Relaxed crystal structures

ZrMo7S16 (Cm), relaxed in r2SCAN+D4:
{"group": "Cm", "cell": {"a": 11.227, "b": 12.966, "c": 7.152, "beta": 121.6}, "sites": [["Zr", "2a", 0, 0, 0], ["Mo", "2a", 0.4955, 0, 0.9996], ["Mo", "4b", 0.0008, 0.2529, 0.9996], ["Mo", "4b", 0.2436, 0.3759, 0], ["Mo", "4b", 0.2528, 0.1301, 0.9994], ["S", "2a", 0.2464, 0, 0.7501], ["S", "2a", 0.4126, 0, 0.2486], ["S", "2a", 0.7371, 0, 0.7459], ["S", "2a", 0.9068, 0, 0.2547], ["S", "4b", 0.0041, 0.1331, 0.7459], ["S", "4b", 0.1629, 0.377, 0.252], ["S", "4b", 0.1742, 0.1334, 0.2543], ["S", "4b", 0.2512, 0.254, 0.7498], ["S", "4b", 0.4183, 0.2537, 0.2498], ["S", "4b", 0.4949, 0.1231, 0.7479]]}

Mo7SiS16 (Cm), relaxed in r2SCAN+D4:
{"group": "Cm", "cell": {"a": 11.077, "b": 12.813, "c": 7.159, "beta": 121.05}, "sites": [["Mo", "2a", 0, 0, 0], ["Mo", "4b", 0.0018, 0.2433, 0.9993], ["Mo", "4b", 0.2445, 0.1301, 0.999], ["Mo", "4b", 0.2564, 0.3711, 1], ["Si", "2a", 0.5019, 0, 0.0001], ["S", "2a", 0.0857, 0, 0.7503], ["S", "2a", 0.2523, 0, 0.2484], ["S", "2a", 0.5835, 0, 0.7614], ["S", "2a", 0.7435, 0, 0.2395], ["S", "4b", 0.0042, 0.1238, 0.2566], ["S", "4b", 0.082, 0.2522, 0.7447], ["S", "4b", 0.2516, 0.2517, 0.2538], ["S", "4b", 0.3328, 0.3766, 0.743], ["S", "4b", 0.3388, 0.1233, 0.7598], ["S", "4b", 0.4985, 0.1231, 0.2384]]}

TiMo7S16 (Cm), relaxed in r2SCAN+D4:
{"group": "Cm", "cell": {"a": 11.12, "b": 12.842, "c": 7.115, "beta": 121.43}, "sites": [["Ti", "2a", 0, 0, 0], ["Mo", "2a", 0.4975, 0, 0.0003], ["Mo", "4b", 0.0006, 0.2516, 0.0004], ["Mo", "4b", 0.2467, 0.3754, 0.0004], ["Mo", "4b", 0.252, 0.1284, 0.0003], ["S", "2a", 0.247, 0, 0.7485], ["S", "2a", 0.4151, 0, 0.2522], ["S", "2a", 0.7475, 0, 0.7505], ["S", "2a", 0.9142, 0, 0.2504], ["S", "4b", 0.0015, 0.1268, 0.7509], ["S", "4b", 0.1659, 0.3761, 0.2541], ["S", "4b", 0.1682, 0.1268, 0.2502], ["S", "4b", 0.2499, 0.2524, 0.7476], ["S", "4b", 0.4187, 0.2524, 0.2536], ["S", "4b", 0.4967, 0.124, 0.7468]]}

HfMo7S16 (Cm), relaxed in r2SCAN+D4:
{"group": "Cm", "cell": {"a": 11.205, "b": 12.939, "c": 7.152, "beta": 121.53}, "sites": [["Hf", "2a", 0, 0, 0], ["Mo", "2a", 0.4962, 0, 0.9997], ["Mo", "4b", 0.0008, 0.2529, 0.9998], ["Mo", "4b", 0.2443, 0.3755, 0.0001], ["Mo", "4b", 0.253, 0.1298, 0.9996], ["S", "2a", 0.2469, 0, 0.75], ["S", "2a", 0.4132, 0, 0.249], ["S", "2a", 0.7393, 0, 0.7466], ["S", "2a", 0.9085, 0, 0.2541], ["S", "4b", 0.0036, 0.1318, 0.7467], ["S", "4b", 0.1637, 0.3768, 0.2522], ["S", "4b", 0.1731, 0.132, 0.2536], ["S", "4b", 0.251, 0.2535, 0.7494], ["S", "4b", 0.4184, 0.2533, 0.2505], ["S", "4b", 0.4956, 0.1233, 0.748]]}

GeMo7S16 (Cm), relaxed in r2SCAN+D4:
{"group": "Cm", "cell": {"a": 11.143, "b": 12.899, "c": 7.18, "beta": 121.18}, "sites": [["Ge", "2a", 0, 0, 0], ["Mo", "2a", 0.4993, 0, 0.9987], ["Mo", "4b", 0.2422, 0.3724, 0.9993], ["Mo", "4b", 0.2565, 0.132, 0.9995], ["Mo", "4b", 0.4999, 0.242, 0.9994], ["S", "2a", 0.247, 0, 0.7518], ["S", "2a", 0.4123, 0, 0.2461], ["S", "2a", 0.7483, 0, 0.7556], ["S", "2a", 0.9111, 0, 0.2432], ["S", "4b", 0.0046, 0.1296, 0.7558], ["S", "4b", 0.1662, 0.3778, 0.2561], ["S", "4b", 0.1677, 0.1299, 0.2439], ["S", "4b", 0.2504, 0.2536, 0.747], ["S", "4b", 0.4189, 0.2539, 0.252], ["S", "4b", 0.4949, 0.1226, 0.7424]]}

Mo7CS16 (Cm), relaxed in r2SCAN+D4:
{"group": "Cm", "cell": {"a": 10.846, "b": 12.841, "c": 7.203, "beta": 120.15}, "sites": [["Mo", "2a", 0, 0, 0], ["Mo", "4b", 0.006, 0.2438, 0.9992], ["Mo", "4b", 0.243, 0.3714, 0.9856], ["Mo", "4b", 0.2605, 0.1279, 0.0145], ["C", "2a", 0.4744, 0, 0.8555], ["S", "2a", 0.0991, 0, 0.7669], ["S", "2a", 0.2539, 0, 0.2556], ["S", "2a", 0.5751, 0, 0.7142], ["S", "2a", 0.6373, 0, 0.1236], ["S", "4b", 0.0038, 0.3667, 0.2523], ["S", "4b", 0.0905, 0.2433, 0.7476], ["S", "4b", 0.2525, 0.2539, 0.2529], ["S", "4b", 0.3349, 0.3759, 0.7435], ["S", "4b", 0.3569, 0.1162, 0.7696], ["S", "4b", 0.4935, 0.3788, 0.2452]]}
